Relaxed crystal structures

Ca2AgMn2V3O12 (I41/acd), relaxed in r2SCAN+U:
{"group": "I4_1/acd", "origin": 2, "cell": {"a": 12.534, "c": 12.646}, "sites": [["Ag", "8b", 0, 0.25, 0.125], ["Ca", "16e", 0.1209, 0, 0.25], ["Mn", "16c", 0, 0, 0], ["V", "8a", 0, 0.25, 0.375], ["V", "16e", 0.3718, 0, 0.25], ["O", "32g", 0.0416, 0.0494, 0.6577], ["O", "32g", 0.0591, 0.1558, 0.9554], ["O", "32g", 0.1574, 0.0338, 0.4472]]}

Ba2MnGe2O7 (P-421m), relaxed in r2SCAN+U:
{"group": "P-42_1m", "cell": {"a": 8.522, "c": 5.531}, "sites": [["Ba", "4e", 0.1656, 0.6656, 0.4922], ["Mn", "2a", 0, 0, 0], ["Ge", "4e", 0.361, 0.861, 0.0448], ["O", "2c", 0, 0.5, 0.8372], ["O", "4e", 0.3618, 0.8618, 0.7329], ["O", "8f", 0.0784, 0.1891, 0.8062]]}

Nd4NiMn3O12 (P-1), relaxed in r2SCAN+U:
{"group": "P-1", "cell": {"a": 5.417, "b": 5.586, "c": 7.732, "alpha": 89.82, "beta": 89.73, "gamma": 89.33}, "sites": [["Nd", "2i", 0.0139, 0.5559, 0.7532], ["Nd", "2i", 0.4897, 0.0512, 0.7521], ["Ni", "1a", 0, 0, 0], ["Mn", "1b", 0, 0, 0.5], ["Mn", "1e", 0.5, 0.5, 0], ["Mn", "1h", 0.5, 0.5, 0.5], ["O", "2i", 0.0795, 0.0168, 0.2568], ["O", "2i", 0.2194, 0.2995, 0.9577], ["O", "2i", 0.2196, 0.3056, 0.5447], ["O", "2i", 0.2901, 0.7986, 0.5438], ["O", "2i", 0.3009, 0.7812, 0.9549], ["O", "2i", 0.4149, 0.5199, 0.2413]]}

Na2MnCr2O6 (C2/m), relaxed in r2SCAN+U:
{"group": "C2/m", "cell": {"a": 5.064, "b": 8.713, "c": 5.681, "beta": 107.28}, "sites": [["Na", "4g", 0, 0.1682, 0], ["Mn", "2c", 0, 0, 0.5], ["Cr", "4h", 0, 0.3351, 0.5], ["O", "4i", 0.2542, 0, 0.3103], ["O", "8j", 0.2225, 0.1631, 0.6884]]}

Na2MnCr2O6 (Cmcm), relaxed in r2SCAN+U:
{"group": "Cmcm", "cell": {"a": 8.704, "b": 5.058, "c": 10.931}, "sites": [["Na", "8g", 0.332, 0.6659, 0.25], ["Mn", "4a", 0, 0, 0], ["Cr", "8e", 0.335, 0, 0], ["O", "8f", 0, 0.3174, 0.0944], ["O", "16h", 0.1632, 0.8403, 0.0936]]}

MnAlSiO5 (Pnma), relaxed in r2SCAN+U:
{"group": "Pbnm", "cell": {"a": 7.637, "b": 8.258, "c": 5.807}, "sites": [["Mn", "4a", 0, 0, 0], ["Al", "4c", 0.1372, 0.3544, 0.25], ["Si", "4c", 0.1513, 0.3514, 0.75], ["O", "4c", 0.3575, 0.4164, 0.75], ["O", "4c", 0.3506, 0.4418, 0.25], ["O", "4c", 0.4736, 0.0043, 0.75], ["O", "8d", 0.1292, 0.2456, 0.5142]]}
